Relaxed structures from a DFT study of BCl2 adsorbed on Mo(110)

They can include metastable forms and reference structures, such as a clean host or a free molecule. Learned potentials proposed many of the starting structures, and made any amorphous part.

A slab (BCl2Mo64), relaxed in rev-vdW-DF2 with the first 32 atoms held:
67
Lattice="10.9074 0 0 -3.6358 10.2836 0 0 0 22.5" pbc="T T F"
Mo 0 0 6
Mo 2.727 0 6
Mo 5.454 0 6
Mo 8.181 0 6
Mo -0.909 2.571 6
Mo 1.818 2.571 6
Mo 4.545 2.571 6
Mo 7.272 2.571 6
Mo -1.818 5.142 6
Mo 0.909 5.142 6
Mo 3.636 5.142 6
Mo 6.363 5.142 6
Mo -2.727 7.713 6
Mo 0 7.713 6
Mo 2.727 7.713 6
Mo 5.454 7.713 6
Mo 0.909 1.285 8.226
Mo 3.636 1.285 8.226
Mo 6.363 1.285 8.226
Mo 9.089 1.285 8.226
Mo 0 3.856 8.226
Mo 2.727 3.856 8.226
Mo 5.454 3.856 8.226
Mo 8.181 3.856 8.226
Mo -0.909 6.427 8.226
Mo 1.818 6.427 8.226
Mo 4.545 6.427 8.226
Mo 7.272 6.427 8.226
Mo -1.818 8.998 8.226
Mo 0.909 8.998 8.226
Mo 3.636 8.998 8.226
Mo 6.363 8.998 8.226
Mo 2.727 0 10.453
Mo 5.449 0.003 10.465
Mo 8.181 0 10.47
Mo 1.808 2.573 10.474
Mo 4.536 2.574 10.462
Mo 7.264 2.573 10.461
Mo 9.99 2.56 10.458
Mo -1.806 5.14 10.476
Mo 0.909 5.142 10.455
Mo 3.623 5.143 10.476
Mo 6.362 5.142 10.455
Mo -2.718 7.709 10.462
Mo 0.009 7.711 10.474
Mo 2.735 7.724 10.458
Mo 5.461 7.711 10.461
Mo -3.631 10.281 10.465
Mo 0.932 1.252 12.583
Mo 3.632 1.308 12.602
Mo 6.357 1.29 12.598
Mo 9.083 1.27 12.586
Mo 2.735 3.883 12.614
Mo 5.449 3.863 12.605
Mo 8.137 3.851 12.599
Mo -0.917 6.402 12.613
Mo 4.589 6.433 12.6
Mo 7.276 6.421 12.605
Mo -1.814 8.976 12.602
Mo 0.885 9.033 12.583
Mo 3.642 9.013 12.586
Mo 6.368 8.994 12.598
Mo -0.064 3.831 12.67
Mo 1.883 6.454 12.67
B 0.907 5.143 14.206
Cl 0.421 3.664 15.248
Cl 1.386 6.625 15.247

A slab (BCl2Mo64), relaxed in rev-vdW-DF2 with the first 32 atoms held:
67
Lattice="10.9074 0 0 -3.6358 10.2836 0 0 0 22.5" pbc="T T F"
Mo 0 0 6
Mo 2.727 0 6
Mo 5.454 0 6
Mo 8.181 0 6
Mo -0.909 2.571 6
Mo 1.818 2.571 6
Mo 4.545 2.571 6
Mo 7.272 2.571 6
Mo -1.818 5.142 6
Mo 0.909 5.142 6
Mo 3.636 5.142 6
Mo 6.363 5.142 6
Mo -2.727 7.713 6
Mo 0 7.713 6
Mo 2.727 7.713 6
Mo 5.454 7.713 6
Mo 0.909 1.285 8.226
Mo 3.636 1.285 8.226
Mo 6.363 1.285 8.226
Mo 9.089 1.285 8.226
Mo 0 3.856 8.226
Mo 2.727 3.856 8.226
Mo 5.454 3.856 8.226
Mo 8.181 3.856 8.226
Mo -0.909 6.427 8.226
Mo 1.818 6.427 8.226
Mo 4.545 6.427 8.226
Mo 7.272 6.427 8.226
Mo -1.818 8.998 8.226
Mo 0.909 8.998 8.226
Mo 3.636 8.998 8.226
Mo 6.363 8.998 8.226
Mo 9.968 2.547 10.419
Mo 2.736 7.728 10.446
Mo 0.004 0.001 10.464
Mo 2.725 0.002 10.454
Mo 5.451 0.003 10.462
Mo 1.809 2.575 10.475
Mo 4.537 2.574 10.464
Mo 7.265 2.571 10.46
Mo -1.816 5.133 10.468
Mo 0.912 5.146 10.474
Mo 3.627 5.148 10.469
Mo 6.364 5.14 10.462
Mo -2.716 7.703 10.468
Mo 0.001 7.705 10.479
Mo 5.455 7.709 10.466
Mo 4.536 10.274 10.465
Mo 0.914 1.273 12.602
Mo 3.63 1.278 12.596
Mo 6.369 1.286 12.599
Mo 9.086 1.294 12.584
Mo -0.048 3.809 12.592
Mo 5.471 3.865 12.596
Mo 8.166 3.855 12.617
Mo 1.863 6.432 12.632
Mo 4.547 6.433 12.602
Mo 7.295 6.426 12.604
Mo -1.817 9.003 12.605
Mo 0.907 9.04 12.571
Mo 3.642 9 12.594
Mo 6.359 9.003 12.602
Mo 2.769 3.842 12.679
Mo -0.949 6.478 12.681
B 1.193 4.672 14.204
Cl 0.572 6.39 14.863
Cl 2.416 3.901 15.358

A slab (BCl2Mo64), relaxed in rev-vdW-DF2 with the first 32 atoms held:
67
Lattice="10.9074 0 0 -3.6358 10.2836 0 0 0 22.5" pbc="T T F"
Mo 0 0 6
Mo 2.727 0 6
Mo 5.454 0 6
Mo 8.181 0 6
Mo -0.909 2.571 6
Mo 1.818 2.571 6
Mo 4.545 2.571 6
Mo 7.272 2.571 6
Mo -1.818 5.142 6
Mo 0.909 5.142 6
Mo 3.636 5.142 6
Mo 6.363 5.142 6
Mo -2.727 7.713 6
Mo 0 7.713 6
Mo 2.727 7.713 6
Mo 5.454 7.713 6
Mo 0.909 1.285 8.226
Mo 3.636 1.285 8.226
Mo 6.363 1.285 8.226
Mo 9.089 1.285 8.226
Mo 0 3.856 8.226
Mo 2.727 3.856 8.226
Mo 5.454 3.856 8.226
Mo 8.181 3.856 8.226
Mo -0.909 6.427 8.226
Mo 1.818 6.427 8.226
Mo 4.545 6.427 8.226
Mo 7.272 6.427 8.226
Mo -1.818 8.998 8.226
Mo 0.909 8.998 8.226
Mo 3.636 8.998 8.226
Mo 6.363 8.998 8.226
Mo 8.177 0 10.449
Mo 7.267 2.55 10.432
Mo 2.736 0.007 10.461
Mo 1.813 2.576 10.463
Mo 4.54 2.569 10.471
Mo 9.991 2.571 10.456
Mo 0.909 5.141 10.455
Mo 3.638 5.144 10.458
Mo 6.374 5.12 10.466
Mo 9.078 5.141 10.48
Mo 0.007 7.722 10.456
Mo 2.72 7.712 10.453
Mo 5.448 7.699 10.468
Mo 8.177 7.71 10.502
Mo -3.627 10.282 10.459
Mo 1.819 10.281 10.456
Mo 0.892 1.306 12.585
Mo 3.659 1.287 12.584
Mo 6.374 1.296 12.594
Mo 9.077 1.299 12.612
Mo 0.065 3.809 12.614
Mo 8.209 3.815 12.622
Mo 2.73 3.861 12.604
Mo 5.453 3.864 12.585
Mo -0.812 6.356 12.611
Mo 1.794 6.421 12.614
Mo 4.537 6.43 12.588
Mo -1.781 9.025 12.649
Mo 0.947 8.998 12.606
Mo 3.582 9.004 12.61
Mo 6.248 9.058 12.63
Mo 7.232 6.479 12.728
B 7.629 8.219 14.07
Cl 8.619 5.378 14.53
Cl -2.108 8.668 15.364

A slab (BCl2Mo64), relaxed in rev-vdW-DF2 with the first 32 atoms held:
67
Lattice="10.9074 0 0 -3.6358 10.2836 0 0 0 22.5" pbc="T T F"
Mo 0 0 6
Mo 2.727 0 6
Mo 5.454 0 6
Mo 8.181 0 6
Mo -0.909 2.571 6
Mo 1.818 2.571 6
Mo 4.545 2.571 6
Mo 7.272 2.571 6
Mo -1.818 5.142 6
Mo 0.909 5.142 6
Mo 3.636 5.142 6
Mo 6.363 5.142 6
Mo -2.727 7.713 6
Mo 0 7.713 6
Mo 2.727 7.713 6
Mo 5.454 7.713 6
Mo 0.909 1.285 8.226
Mo 3.636 1.285 8.226
Mo 6.363 1.285 8.226
Mo 9.089 1.285 8.226
Mo 0 3.856 8.226
Mo 2.727 3.856 8.226
Mo 5.454 3.856 8.226
Mo 8.181 3.856 8.226
Mo -0.909 6.427 8.226
Mo 1.818 6.427 8.226
Mo 4.545 6.427 8.226
Mo 7.272 6.427 8.226
Mo -1.818 8.998 8.226
Mo 0.909 8.998 8.226
Mo 3.636 8.998 8.226
Mo 6.363 8.998 8.226
Mo 5.439 -0.001 10.467
Mo 8.178 0.002 10.456
Mo 10.904 0.003 10.457
Mo -0.91 2.572 10.454
Mo 1.827 2.563 10.468
Mo 4.555 2.564 10.475
Mo 7.267 2.585 10.467
Mo -1.814 5.142 10.466
Mo 0.911 5.141 10.454
Mo 3.647 5.136 10.468
Mo 6.364 5.15 10.46
Mo -2.726 7.712 10.47
Mo 0.001 7.709 10.466
Mo 2.725 7.713 10.454
Mo 5.45 7.715 10.458
Mo -0.916 10.28 10.46
Mo 0.887 1.286 12.593
Mo 6.403 1.257 12.628
Mo 9.093 1.283 12.607
Mo 0.005 3.855 12.606
Mo 2.694 3.879 12.579
Mo 8.214 3.857 12.581
Mo -0.904 6.424 12.597
Mo 1.821 6.422 12.606
Mo 4.536 6.448 12.593
Mo 7.276 6.447 12.588
Mo -1.834 8.988 12.588
Mo 0.919 8.966 12.58
Mo 3.64 8.995 12.607
Mo 6.355 9.004 12.597
Mo 3.589 1.283 12.681
Mo 5.441 3.902 12.681
B 5.153 2.142 14.277
Cl 3.838 1.188 15.234
Cl 5.615 3.698 15.234

A slab (BCl2Mo64), relaxed in rev-vdW-DF2 with the first 32 atoms held:
67
Lattice="10.9074 0 0 -3.6358 10.2836 0 0 0 22.5" pbc="T T F"
Mo 0 0 6
Mo 2.727 0 6
Mo 5.454 0 6
Mo 8.181 0 6
Mo -0.909 2.571 6
Mo 1.818 2.571 6
Mo 4.545 2.571 6
Mo 7.272 2.571 6
Mo -1.818 5.142 6
Mo 0.909 5.142 6
Mo 3.636 5.142 6
Mo 6.363 5.142 6
Mo -2.727 7.713 6
Mo 0 7.713 6
Mo 2.727 7.713 6
Mo 5.454 7.713 6
Mo 0.909 1.285 8.226
Mo 3.636 1.285 8.226
Mo 6.363 1.285 8.226
Mo 9.089 1.285 8.226
Mo 0 3.856 8.226
Mo 2.727 3.856 8.226
Mo 5.454 3.856 8.226
Mo 8.181 3.856 8.226
Mo -0.909 6.427 8.226
Mo 1.818 6.427 8.226
Mo 4.545 6.427 8.226
Mo 7.272 6.427 8.226
Mo -1.818 8.998 8.226
Mo 0.909 8.998 8.226
Mo 3.636 8.998 8.226
Mo 6.363 8.998 8.226
Mo 2.728 7.71 10.448
Mo 5.435 7.702 10.432
Mo 5.449 0.008 10.46
Mo 1.824 2.581 10.456
Mo 4.548 2.582 10.461
Mo 7.278 2.568 10.463
Mo 9.997 2.571 10.454
Mo -1.817 5.145 10.458
Mo 0.91 5.136 10.453
Mo 3.632 5.142 10.456
Mo 6.362 5.137 10.471
Mo -0.011 7.703 10.468
Mo 8.156 7.716 10.466
Mo -3.633 10.273 10.48
Mo -0.91 10.28 10.503
Mo 4.547 10.277 10.455
Mo 3.649 1.329 12.65
Mo 6.388 1.277 12.585
Mo 9.023 1.33 12.614
Mo 0.809 1.355 12.611
Mo 0.002 3.831 12.614
Mo 2.714 3.892 12.606
Mo 5.447 3.879 12.584
Mo 8.183 3.862 12.604
Mo -0.904 6.421 12.588
Mo 1.841 6.378 12.61
Mo 4.551 6.442 12.594
Mo 7.279 6.429 12.585
Mo 1.005 8.909 12.63
Mo 3.653 8.991 12.612
Mo 6.314 9.011 12.622
Mo -1.756 8.979 12.728
B -0.249 9.929 14.069
Cl -3.255 9.92 14.53
Cl 3.423 0.897 15.364
